Relaxed surfaces of IrNi3Se5As3 (P1)

Miller indices refer to the conventional cell with roughly a = 5.9 Å, b = 5.9 Å, c = 5.9 Å, alpha = 90.1°, beta = 90.0°, gamma = 90.0°. A slab's termination, or an adsorbate's site, needn't be the most stable one. Unless it was free, the lattice is the bulk crystal's, which may come from another functional.

A (100) slab (6 As, 2 Ir, 6 Ni and 10 Se atoms, net moment 1.2 μB), relaxed in r2SCAN with the first 12 atoms held:
24
Lattice="5.9278 0 0 -0.036 5.9349 0 0 0 24.6755" pbc="T T F"
As 5.223 3.758 10.128
As 2.279 5.31 10.114
Ir 0.065 0.053 10.792
Ni 2.996 3.082 10.831
Se 3.694 0.784 11.542
Se 0.73 2.387 11.53
Se 3.7 3.768 13.134
Se 0.715 5.343 13.155
Ni 3.058 0.106 13.861
Ni 0.044 3.073 13.871
Se 2.324 2.397 14.535
As 5.298 0.829 14.563
Se 0.848 5.257 7.135
Se 3.886 3.803 7.16
Ni 0.076 3.085 7.997
Ni 3.04 5.919 7.98
Se 2.348 2.313 8.349
As 5.353 0.751 8.501
As 5.331 3.855 16.201
As 2.404 5.399 16.198
Ir 0.16 0.215 16.683
Ni 3.097 3.123 16.662
Se 3.869 0.965 17.504
Se 0.936 2.482 17.516

A (010) slab (12 As, 4 Ir, 12 Ni and 20 Se atoms), relaxed in r2SCAN with the first 24 atoms held:
48
Lattice="5.9278 0 0 -0.1179 11.9485 0 0 0 24.6209" pbc="T T F"
As 2.221 0.636 10.112
Se 0.597 3.57 10.118
As 2.162 6.61 10.112
Se 0.538 9.544 10.118
Ni 2.904 2.858 10.809
Ir 5.839 5.927 10.784
Ni 2.845 8.832 10.809
Ir 5.78 11.901 10.784
As 5.144 2.149 11.526
Se 3.54 5.171 11.508
As 5.085 8.124 11.526
Se 3.481 11.145 11.508
Se 2.17 2.163 13.095
Se 0.576 5.168 13.112
Se 2.111 8.137 13.095
Se 0.517 11.142 13.112
Ni 5.818 2.821 13.777
Ni 2.842 5.86 13.812
Ni 5.759 8.795 13.777
Ni 2.783 11.835 13.812
As 5.128 0.583 14.495
Se 3.546 3.552 14.478
As 5.069 6.558 14.495
Se 3.487 9.526 14.478
Se 2.126 2.011 7.141
Se 0.602 5.084 7.094
Se 2.067 7.986 7.141
Se 0.543 11.058 7.094
Ni -0.012 2.857 7.941
Ni -0.071 8.831 7.941
Ni 2.797 5.851 7.977
Ni 2.738 11.825 7.977
Se 3.574 3.556 8.345
Se 3.515 9.531 8.345
As 5.186 0.55 8.485
As 5.127 6.524 8.485
As 2.165 0.498 16.133
As 2.106 6.473 16.133
Se 0.553 3.423 16.204
Se 0.494 9.398 16.204
Ni 2.886 2.739 16.601
Ir 5.713 5.787 16.607
Ni 2.827 8.713 16.601
Ir 5.654 11.762 16.607
As 4.96 1.918 17.438
Se 3.485 4.944 17.444
As 4.901 7.892 17.438
Se 3.426 10.918 17.444

A (001) slab (12 As, 4 Ir, 12 Ni and 20 Se atoms), relaxed in r2SCAN with the first 24 atoms held:
48
Lattice="5.935 0 0 0.1062 11.9486 0 0 0 24.6105" pbc="T T F"
As 0.744 3.817 10.124
As 3.726 5.356 10.11
As 0.797 9.791 10.124
As 3.78 11.331 10.11
Ni 2.984 3.132 10.818
Ni 3.037 9.106 10.818
Ir 5.898 0.053 10.851
Ir 5.951 6.027 10.851
Se 2.294 0.798 11.523
Se 5.25 2.423 11.51
Se 2.347 6.772 11.523
Se 5.303 8.397 11.51
Se 2.294 3.818 13.087
As 5.26 5.372 13.104
Se 2.347 9.793 13.087
As 5.313 11.347 13.104
Ni 2.974 0.122 13.799
Ni 5.933 3.151 13.814
Ni 3.027 6.096 13.799
Ni 5.986 9.126 13.814
Se 0.673 0.839 14.477
Se 3.657 2.431 14.485
Se 0.726 6.813 14.477
Se 3.71 8.406 14.485
Se 2.077 3.843 7.083
Se 2.13 9.817 7.083
As 5.038 5.196 7.241
As 5.092 11.17 7.241
Ni 5.868 3.143 8.011
Ni 2.965 5.956 7.992
Ni 5.921 9.117 8.011
Ni 3.018 11.93 7.992
Se 3.631 2.363 8.255
Se 3.685 8.338 8.255
Se 0.601 0.776 8.438
Se 0.654 6.75 8.438
As 0.676 3.908 16.129
As 3.653 5.462 16.14
As 0.729 9.883 16.129
As 3.707 11.436 16.14
Ir 5.87 0.227 16.642
Ni 2.934 3.168 16.611
Ir 5.923 6.202 16.642
Ni 2.987 9.142 16.611
Se 2.165 0.966 17.455
Se 5.107 2.519 17.452
Se 2.218 6.94 17.455
Se 5.161 8.493 17.452
